Crystal record: Ti6SiAs (Pm-3)

Ti6SiAs was modelled from V6SiAs (Pm-3; itself a constructed crystal) by replacing V by Ti.

How was it computed?
The geometry is from r2SCAN (our DFT code, 500 eV cutoff) under symmetry constraints. Values from the hybrid HSE06 (our DFT code), PBEsol (our DFT code) and the machine-learned potential PET-MAD-S 1.6 follow a separate relaxation.

Computing times, on virtual CPUs of a shared Intel Xeon server
Method | k-points | One run
r2SCAN (our DFT code) | 8×8×8 | 64 s on 1 CPU
PBEsol (our DFT code) | 8×8×8 | 38 s on 1 CPU
LAK (VASP) | 8×8×8 | not given
r2SCAN-L (VASP) | 8×8×8 | not given
HSEsol (our DFT code) | 7×7×7 | 57 s on 6 CPUs
HSE06 (our DFT code) | 7×7×7 | 55 s on 6 CPUs
PET-MAD-S 1.6 | n/a | under 1 s on 1 CPU
PBEsol+DMFT (w2dynamics) | 10×10×10 | not given
One run is the wall time to compute the 8-atom cell from scratch, at fixed geometry with those k-points, plus any analysis of its bands, orbitals and charges, which differs between methods. DMFT's k-points and times are for primitive cells, which can have fewer atoms, and one run covers its bands and all the iterations of its loop.

HSE06 tends to make a metal's bands too wide and its moments too large, so a GGA is often nearer to measurement. The density of states is a broadened average over interpolated bands, and can be 20% or more from the value at the Fermi level itself.

What does the calculation predict?
Property | r2SCAN | HSE06 | PBEsol | PET-MAD-S 1.6
Formation energy (eV/atom) | −0.517 | −0.482 | −0.542 | −0.537
Volume per atom (Å³) | 15.57 | 15.46 | 15.14 | 15.45
Bulk modulus (GPa) | n/a | n/a | 139 | 114
Density of states at E_F (states/eV per atom) | 1.38 | 1.06 | 1.46 | n/a
Shear modulus (GPa) | n/a | n/a | 60 | 54
Debye temperature from elasticity (K) | n/a | n/a | 450 | 430
Highest phonon at Γ (cm⁻¹) | n/a | n/a | 320 | 307

It has no band gap in r2SCAN, and the states at the Fermi level are mainly Ti d. It has none in HSEsol or HSE06 either. Dynamical mean-field theory (PBEsol+DMFT in w2dynamics; U = 3.7 eV and J = 0.57 eV on Ti d; a static U of 2 eV on As p) describes the paramagnet at 600 K. Such results depend on U and J, and some true Mott insulators stay metals. The paramagnet is a Fermi liquid. It has a mass enhancement of 1.3 and no large unscreened d moment.

What is known of its stability?
At 0 K, r2SCAN finds no imaginary vibration in a supercell of 216 atoms.

Where are the atoms?
data_Ti6SiAs
_symmetry_space_group_name_H-M 'Pm-3'
_symmetry_Int_Tables_number 200
_cell_length_a 4.994
_cell_length_b 4.994
_cell_length_c 4.994
_cell_angle_alpha 90
_cell_angle_beta 90
_cell_angle_gamma 90
loop_
_atom_site_label
_atom_site_fract_x
_atom_site_fract_y
_atom_site_fract_z
Si1 0 0 0
Ti1 0 0.5 0.2467
As1 0.5 0.5 0.5